Relaxed surfaces of BeCdSn2As4 (I-42m)

Miller indices refer to the conventional cell with roughly a = 6.0 Å, c = 11.6 Å. A slab's termination, or an adsorbate's site, needn't be the most stable one. Unless it was free, the lattice is the bulk crystal's, which may come from another functional.

A (001) slab (12 As, 3 Be, 3 Cd and 6 Sn atoms), relaxed in r2SCAN+rVV10:
24
Lattice="5.8789 0 0 0 5.8789 0 0 0 31.535" pbc="T T F"
Sn 0 2.939 6.595
As 5.126 1.9 8.857
As 0.753 3.978 8.857
Cd 2.939 2.939 9.966
Be 0 0 10.07
As 1.413 1.24 11.316
As 4.466 4.639 11.316
Sn 0 2.939 12.806
Sn 2.939 0 13.008
As 4.296 1.654 14.493
As 1.583 4.225 14.493
Cd 0 0 15.767
Be 2.939 2.939 15.767
As 1.583 1.654 17.042
As 4.296 4.225 17.042
Sn 2.939 0 18.527
Sn 0 2.939 18.729
As 4.466 1.24 20.219
As 1.413 4.639 20.219
Be 0 0 21.465
Cd 2.939 2.939 21.569
As 0.753 1.9 22.678
As 5.126 3.978 22.678
Sn 0 2.939 24.94

A (102) slab (36 As, 9 Be, 9 Cd and 18 Sn atoms), relaxed in r2SCAN+rVV10 with the first 24 atoms held:
72
Lattice="5.8789 0 0 0 16.4026 0 0 0 31.2116" pbc="T T F"
As 4.258 6.037 13.339
As 4.561 14.021 13.55
Cd 0 3.987 13.556
Sn 0 8.088 13.556
As 4.561 10.356 13.563
Be 0 12.188 13.556
Sn 0 16.289 13.556
As 4.258 1.937 13.774
As 1.318 12.131 15.388
As 1.621 0.047 15.612
Be 2.939 1.88 15.606
As 1.621 3.713 15.599
Sn 2.939 5.981 15.606
Cd 2.939 10.081 15.606
Sn 2.939 14.182 15.606
As 1.318 8.031 15.824
As 4.258 1.823 17.438
As 4.561 9.807 17.649
Sn 0 3.874 17.655
As 4.561 6.141 17.662
Be 0 7.974 17.655
Sn 0 12.075 17.655
Cd 0 16.175 17.655
As 4.258 14.125 17.873
As 1.545 8.532 7.008
As 1.153 4.284 7.081
As 1.425 12.132 7.277
As 1.069 16.349 7.316
Cd 2.47 2.092 7.773
Sn 2.517 6.355 7.844
Be 2.552 10.303 7.883
Sn 2.539 14.39 7.937
Cd 0.11 8.209 9.245
As 4.252 10.196 9.261
Be 0.049 0.023 9.359
As 4.534 1.825 9.376
Sn 5.873 4.083 9.438
Sn 5.83 12.268 9.446
As 4.584 14.576 9.49
As 4.321 6.196 9.722
As 1.287 16.368 11.27
Sn 2.954 1.988 11.496
As 1.626 4.258 11.51
Be 2.934 6.116 11.526
As 1.58 7.923 11.468
Sn 2.932 10.162 11.532
Cd 2.905 14.308 11.537
As 1.312 12.225 11.706
As 1.312 7.938 19.505
Sn 2.954 1.772 19.716
Cd 2.905 5.854 19.674
Sn 2.932 10 19.68
As 1.58 12.239 19.744
Be 2.934 14.047 19.686
As 1.626 15.905 19.701
As 1.287 3.794 19.942
As 4.321 13.966 21.489
As 4.584 5.587 21.721
As 4.534 1.935 21.836
Sn 5.83 7.894 21.766
Sn 5.873 16.079 21.774
Be 0.049 3.737 21.853
As 4.252 9.967 21.951
Cd 0.11 11.954 21.966
Sn 2.539 5.772 23.275
Be 2.552 9.859 23.329
Cd 2.47 1.668 23.439
Sn 2.517 13.807 23.368
As 1.069 3.813 23.896
As 1.425 8.031 23.935
As 1.153 15.878 24.131
As 1.545 11.63 24.203

A (102) slab with N added as an adsorbate (16 As, 4 Be, 4 Cd, 1 N and 8 Sn atoms, net moment 1 μB), relaxed in RPBE with the first 16 atoms held:
33
Lattice="6.027 0 0 0 16.7996 0 0 0 21.1382" pbc="T T F"
As 1.744 8.756 5.843
As 1.333 4.422 5.888
As 1.629 12.408 6.001
As 1.246 16.747 6.027
Cd 2.684 2.145 6.515
Sn 2.742 6.517 6.687
Be 2.751 10.573 6.721
Sn 2.736 14.739 6.682
Cd 0.201 8.403 8.061
As 4.471 10.464 8.123
Be 0.195 16.795 8.086
As 4.812 1.868 8.158
Sn 0.076 12.592 8.184
Sn 0.161 4.191 8.297
As 4.806 14.943 8.298
As 4.548 6.329 8.634
As 1.495 16.73 10.098
As 1.753 8.062 10.328
Sn 3.213 2.019 10.353
Sn 3.027 10.407 10.42
As 1.81 4.335 10.457
Be 3.186 6.217 10.53
As 1.396 12.516 10.542
Cd 3.176 14.583 10.492
Be 5.526 12.409 11.779
Sn 5.702 8.304 11.924
N 4.81 13.819 12.021
Cd 5.709 4.209 12.089
Sn 0.223 0.221 12.488
As 4.212 6.323 12.606
As 4.537 10.573 12.618
As 4.314 2.014 12.788
As 4.998 14.769 13.495

A (102) slab with N added as an adsorbate (16 As, 4 Be, 4 Cd, 1 N and 8 Sn atoms, net moment 1 μB), relaxed in RPBE with the first 16 atoms held:
33
Lattice="6.027 0 0 0 16.7996 0 0 0 21.1382" pbc="T T F"
As 1.744 8.756 5.843
As 1.333 4.422 5.888
As 1.629 12.408 6.001
As 1.246 16.747 6.027
Cd 2.684 2.145 6.515
Sn 2.742 6.517 6.687
Be 2.751 10.573 6.721
Sn 2.736 14.739 6.682
Cd 0.201 8.403 8.061
As 4.471 10.464 8.123
Be 0.195 16.795 8.086
As 4.812 1.868 8.158
Sn 0.076 12.592 8.184
Sn 0.161 4.191 8.297
As 4.806 14.943 8.298
As 4.548 6.329 8.634
As 1.533 16.697 10.001
Sn 3.182 2.04 10.337
As 1.727 8.101 10.3
As 1.876 4.394 10.479
Sn 3.09 10.401 10.457
As 1.427 12.519 10.532
Be 3.312 6.43 10.639
Cd 3.177 14.582 10.569
N 4.364 6.753 11.803
Be 5.723 12.386 11.939
Sn 5.738 16.425 11.924
Sn 5.895 8.313 12.232
Cd 0.01 3.711 12.258
As 4.555 10.593 12.687
As 4.33 1.718 12.767
As 4.734 14.218 12.799
As 5.018 6.124 13.407

A (102) slab with N added as an adsorbate (16 As, 4 Be, 4 Cd, 1 N and 8 Sn atoms, net moment 1 μB), relaxed in RPBE with the first 16 atoms held:
33
Lattice="6.027 0 0 0 16.7996 0 0 0 21.1382" pbc="T T F"
As 1.744 8.756 5.843
As 1.333 4.422 5.888
As 1.629 12.408 6.001
As 1.246 16.747 6.027
Cd 2.684 2.145 6.515
Sn 2.742 6.517 6.687
Be 2.751 10.573 6.721
Sn 2.736 14.739 6.682
Cd 0.201 8.403 8.061
As 4.471 10.464 8.123
Be 0.195 16.795 8.086
As 4.812 1.868 8.158
Sn 0.076 12.592 8.184
Sn 0.161 4.191 8.297
As 4.806 14.943 8.298
As 4.548 6.329 8.634
As 1.461 16.714 10.022
Sn 3.133 2.064 10.344
As 1.694 12.517 10.33
As 1.727 8.129 10.382
As 1.767 4.383 10.507
Be 3.184 6.31 10.532
Sn 3.222 10.332 10.481
Cd 3.229 14.755 10.583
Be 0.296 12.191 11.885
Sn 5.656 16.472 11.976
Cd 5.631 4.144 12.161
Sn 0.045 8.355 12.504
As 4.24 6.392 12.571
As 4.271 1.807 12.755
As 4.405 10.888 12.921
N 5.247 12.636 12.86
As 4.407 14.316 13.085

A (102) slab (16 As, 4 Be, 4 Cd and 8 Sn atoms), relaxed in RPBE with the first 16 atoms held:
32
Lattice="6.027 0 0 0 16.7996 0 0 0 21.1382" pbc="T T F"
As 1.744 8.756 5.843
As 1.333 4.422 5.888
As 1.629 12.408 6.001
As 1.246 16.747 6.027
Cd 2.684 2.145 6.515
Sn 2.742 6.517 6.687
Be 2.751 10.573 6.721
Sn 2.736 14.739 6.682
Cd 0.201 8.403 8.061
As 4.471 10.464 8.123
Be 0.195 16.795 8.086
As 4.812 1.868 8.158
Sn 0.076 12.592 8.184
Sn 0.161 4.191 8.297
As 4.806 14.943 8.298
As 4.548 6.329 8.634
As 1.542 16.707 9.989
Sn 3.178 2.047 10.338
As 1.799 8.099 10.339
As 1.794 4.355 10.483
Be 3.198 6.226 10.532
Sn 3.092 10.444 10.451
As 1.449 12.564 10.524
Cd 3.21 14.622 10.581
Be 5.757 12.443 11.93
Sn 5.766 16.515 11.935
Sn 5.751 8.294 11.95
Cd 5.695 4.064 12.129
As 4.26 6.278 12.585
As 4.636 10.608 12.643
As 4.336 1.79 12.752
As 4.778 14.284 12.79

A (102) slab with O added as an adsorbate (16 As, 4 Be, 4 Cd, 1 O and 8 Sn atoms), relaxed in r2SCAN+rVV10 with the first 16 atoms held:
33
Lattice="5.8789 0 0 0 16.4026 0 0 0 20.964" pbc="T T F"
As 1.684 8.535 5.802
As 1.282 4.308 5.868
As 1.583 12.135 5.98
As 1.224 16.37 5.984
Cd 2.619 2.109 6.515
Sn 2.668 6.357 6.644
Sn 2.674 14.409 6.644
Be 2.696 10.318 6.658
Cd 0.207 8.198 7.995
Be 0.192 16.399 8.022
As 4.688 1.831 8.108
As 4.38 10.215 8.058
Sn 0.085 12.297 8.13
Sn 0.146 4.096 8.228
As 4.685 14.583 8.248
As 4.433 6.182 8.548
As 1.515 16.338 9.899
Sn 3.07 2.043 10.204
As 1.74 7.925 10.205
As 1.724 4.276 10.341
Sn 3.043 10.195 10.326
Be 3.106 6.101 10.421
As 1.476 12.28 10.404
Cd 3.204 14.345 10.554
Sn 5.587 8.018 11.781
Sn 5.631 16.35 11.8
Cd 5.546 4.019 11.932
Be 5.858 11.932 12.042
As 4.115 6.102 12.473
As 4.493 10.229 12.497
As 4.137 1.887 12.578
O 5.662 13.063 12.968
As 4.521 14.383 13.014

A (102) slab with S added as an adsorbate (16 As, 4 Be, 4 Cd, 1 S and 8 Sn atoms), relaxed in r2SCAN+rVV10 with the first 16 atoms held:
33
Lattice="5.8789 0 0 0 16.4026 0 0 0 20.964" pbc="T T F"
As 1.684 8.535 5.802
As 1.282 4.308 5.868
As 1.583 12.135 5.98
As 1.224 16.37 5.984
Cd 2.619 2.109 6.515
Sn 2.668 6.357 6.644
Sn 2.674 14.409 6.644
Be 2.696 10.318 6.658
Cd 0.207 8.198 7.995
Be 0.192 16.399 8.022
As 4.688 1.831 8.108
As 4.38 10.215 8.058
Sn 0.085 12.297 8.13
Sn 0.146 4.096 8.228
As 4.685 14.583 8.248
As 4.433 6.182 8.548
As 1.54 16.303 9.948
Sn 3.065 2.048 10.21
As 1.715 7.947 10.228
As 1.723 4.29 10.334
Sn 3.04 10.201 10.317
Be 3.097 6.123 10.423
As 1.471 12.292 10.371
Cd 3.268 14.272 10.598
Sn 5.569 8.108 11.81
Sn 5.6 16.378 11.807
Cd 5.547 4.098 11.938
Be 0.107 11.92 12.073
As 4.098 6.174 12.475
As 4.481 10.35 12.504
As 4.151 1.951 12.573
As 4.603 14.389 13.094
S 0.526 13.174 13.54

A (102) slab with S added as an adsorbate (16 As, 4 Be, 4 Cd, 1 S and 8 Sn atoms), relaxed in r2SCAN+rVV10 with the first 16 atoms held:
33
Lattice="5.8789 0 0 0 16.4026 0 0 0 20.964" pbc="T T F"
As 1.684 8.535 5.802
As 1.282 4.308 5.868
As 1.583 12.135 5.98
As 1.224 16.37 5.984
Cd 2.619 2.109 6.515
Sn 2.668 6.357 6.644
Sn 2.674 14.409 6.644
Be 2.696 10.318 6.658
Cd 0.207 8.198 7.995
Be 0.192 16.399 8.022
As 4.688 1.831 8.108
As 4.38 10.215 8.058
Sn 0.085 12.297 8.13
Sn 0.146 4.096 8.228
As 4.685 14.583 8.248
As 4.433 6.182 8.548
As 1.49 16.32 9.913
As 1.767 7.985 10.073
Sn 3.046 2.024 10.238
Be 3.002 6.157 10.272
As 1.646 4.293 10.405
Sn 3.219 10.143 10.434
As 1.521 12.199 10.412
Cd 3.13 14.275 10.462
Sn 5.596 16.101 11.808
Be 5.745 12.109 11.856
Cd 5.483 3.896 12.099
Sn 0.319 8.005 12.229
As 4.055 6.26 12.251
As 4.128 1.707 12.623
As 4.74 10.268 12.627
As 4.657 13.908 12.63
S 2.331 6.857 13.591

A (102) slab with S added as an adsorbate (16 As, 4 Be, 4 Cd, 1 S and 8 Sn atoms), relaxed in r2SCAN+rVV10 with the first 16 atoms held:
33
Lattice="5.8789 0 0 0 16.4026 0 0 0 20.964" pbc="T T F"
As 1.684 8.535 5.802
As 1.282 4.308 5.868
As 1.583 12.135 5.98
As 1.224 16.37 5.984
Cd 2.619 2.109 6.515
Sn 2.668 6.357 6.644
Sn 2.674 14.409 6.644
Be 2.696 10.318 6.658
Cd 0.207 8.198 7.995
Be 0.192 16.399 8.022
As 4.688 1.831 8.108
As 4.38 10.215 8.058
Sn 0.085 12.297 8.13
Sn 0.146 4.096 8.228
As 4.685 14.583 8.248
As 4.433 6.182 8.548
As 1.502 16.367 9.932
Sn 3.104 2.036 10.229
As 1.738 7.943 10.223
As 1.715 4.253 10.317
Be 3.064 6.037 10.324
Sn 3.083 10.224 10.406
As 1.46 12.297 10.401
Cd 3.143 14.331 10.469
Be 5.67 12.289 11.831
Sn 5.619 16.253 11.841
Sn 5.631 8.172 11.923
Cd 5.755 4.019 12.177
As 3.553 6.731 12.377
As 4.219 1.923 12.62
As 4.577 10.498 12.573
As 4.642 14.077 12.666
S 5.659 6.159 13.527

A (102) slab with S added as an adsorbate (16 As, 4 Be, 4 Cd, 1 S and 8 Sn atoms), relaxed in r2SCAN+rVV10 with the first 16 atoms held:
33
Lattice="5.8789 0 0 0 16.4026 0 0 0 20.964" pbc="T T F"
As 1.684 8.535 5.802
As 1.282 4.308 5.868
As 1.583 12.135 5.98
As 1.224 16.37 5.984
Cd 2.619 2.109 6.515
Sn 2.668 6.357 6.644
Sn 2.674 14.409 6.644
Be 2.696 10.318 6.658
Cd 0.207 8.198 7.995
Be 0.192 16.399 8.022
As 4.688 1.831 8.108
As 4.38 10.215 8.058
Sn 0.085 12.297 8.13
Sn 0.146 4.096 8.228
As 4.685 14.583 8.248
As 4.433 6.182 8.548
As 1.568 16.395 9.855
Sn 3.142 2.058 10.244
As 1.736 7.919 10.22
Sn 3.022 10.19 10.32
As 1.748 4.281 10.365
Be 3.118 6.109 10.434
As 1.448 12.265 10.384
Cd 3.11 14.339 10.545
Sn 5.607 8.099 11.827
Be 5.686 12.032 11.797
Sn 5.785 16.324 11.816
Cd 5.569 4.018 11.975
As 4.146 6.145 12.477
As 4.468 10.344 12.512
As 4.227 1.812 12.627
As 5.062 14.013 12.644
S 2.944 14.26 13.199

A (102) slab (16 As, 4 Be, 4 Cd and 8 Sn atoms), relaxed in r2SCAN+rVV10 with the first 16 atoms held:
32
Lattice="5.8789 0 0 0 16.4026 0 0 0 20.964" pbc="T T F"
As 1.684 8.535 5.802
As 1.282 4.308 5.868
As 1.583 12.135 5.98
As 1.224 16.37 5.984
Cd 2.619 2.109 6.515
Sn 2.668 6.357 6.644
Sn 2.674 14.409 6.644
Be 2.696 10.318 6.658
Cd 0.207 8.198 7.995
Be 0.192 16.399 8.022
As 4.688 1.831 8.108
As 4.38 10.215 8.058
Sn 0.085 12.297 8.13
Sn 0.146 4.096 8.228
As 4.685 14.583 8.248
As 4.433 6.182 8.548
As 1.505 16.327 9.905
Sn 3.092 2.009 10.234
As 1.746 7.932 10.217
Sn 3.024 10.211 10.329
As 1.741 4.258 10.361
Be 3.115 6.098 10.43
As 1.433 12.285 10.411
Cd 3.143 14.302 10.476
Sn 5.607 8.1 11.811
Be 5.628 12.178 11.816
Sn 5.624 16.148 11.811
Cd 5.544 3.99 11.953
As 4.15 6.14 12.463
As 4.512 10.36 12.484
As 4.217 1.777 12.595
As 4.645 13.98 12.662
